Relaxed crystal structures

WIrB4 (P-6m2), relaxed in r2SCAN:
{"group": "P-6m2", "cell": {"a": 2.954, "c": 7.444}, "sites": [["W", "1c", "1/3", "2/3", 0], ["Ir", "1f", "2/3", "1/3", 0.5], ["B", "2h", "1/3", "2/3", 0.2965], ["B", "2i", "2/3", "1/3", 0.2052]]}

W2IrB2 (Immm), relaxed in r2SCAN:
{"group": "Immm", "cell": {"a": 7.361, "b": 4.734, "c": 3.243}, "sites": [["W", "4f", 0.1943, 0.5, 0], ["Ir", "2a", 0, 0, 0], ["B", "4h", 0, 0.3118, 0.5]]}

W2IrB2 (Pnnm), relaxed in r2SCAN:
{"group": "Pnnm", "cell": {"a": 9.401, "b": 7.345, "c": 3.256}, "sites": [["Ir", "4g", 0.1102, 0.1226, 0], ["W", "4g", 0.3685, 0.3125, 0], ["W", "4g", 0.6388, 0.0705, 0], ["B", "4g", 0.0401, 0.6175, 0], ["B", "4g", 0.2367, 0.6254, 0]]}

Mo2IrB2 (Pnnm), relaxed in r2SCAN:
{"group": "Pnnm", "cell": {"a": 9.398, "b": 7.353, "c": 3.239}, "sites": [["Ir", "4g", 0.1107, 0.1214, 0], ["Mo", "4g", 0.3686, 0.3108, 0], ["Mo", "4g", 0.6381, 0.0716, 0], ["B", "4g", 0.0402, 0.6171, 0], ["B", "4g", 0.2381, 0.6241, 0]]}

Ta7Ir6B8 (P6/m), relaxed in r2SCAN:
{"group": "P6/m", "cell": {"a": 9.228, "c": 3.384}, "sites": [["Ta", "1a", 0, 0, 0], ["Ta", "6j", 0.3607, 0.2789, 0], ["Ir", "6k", 0.5135, 0.1542, 0.5], ["B", "6k", 0.2255, 0.0683, 0.5], ["B", "2c", "1/3", "2/3", 0]]}

Ta2OsIrSi2 (Pmc21), relaxed in r2SCAN:
{"group": "Pmc2_1", "cell": {"a": 3.836, "b": 7.237, "c": 6.365}, "sites": [["Ta", "2a", 0, 0.4272, 0.024], ["Ta", "2b", 0.5, 0.0751, 0.982], ["Ir", "2a", 0, 0.8154, 0.1557], ["Os", "2b", 0.5, 0.6893, 0.8554], ["Si", "2a", 0, 0.8711, 0.7754], ["Si", "2b", 0.5, 0.6246, 0.2301]]}
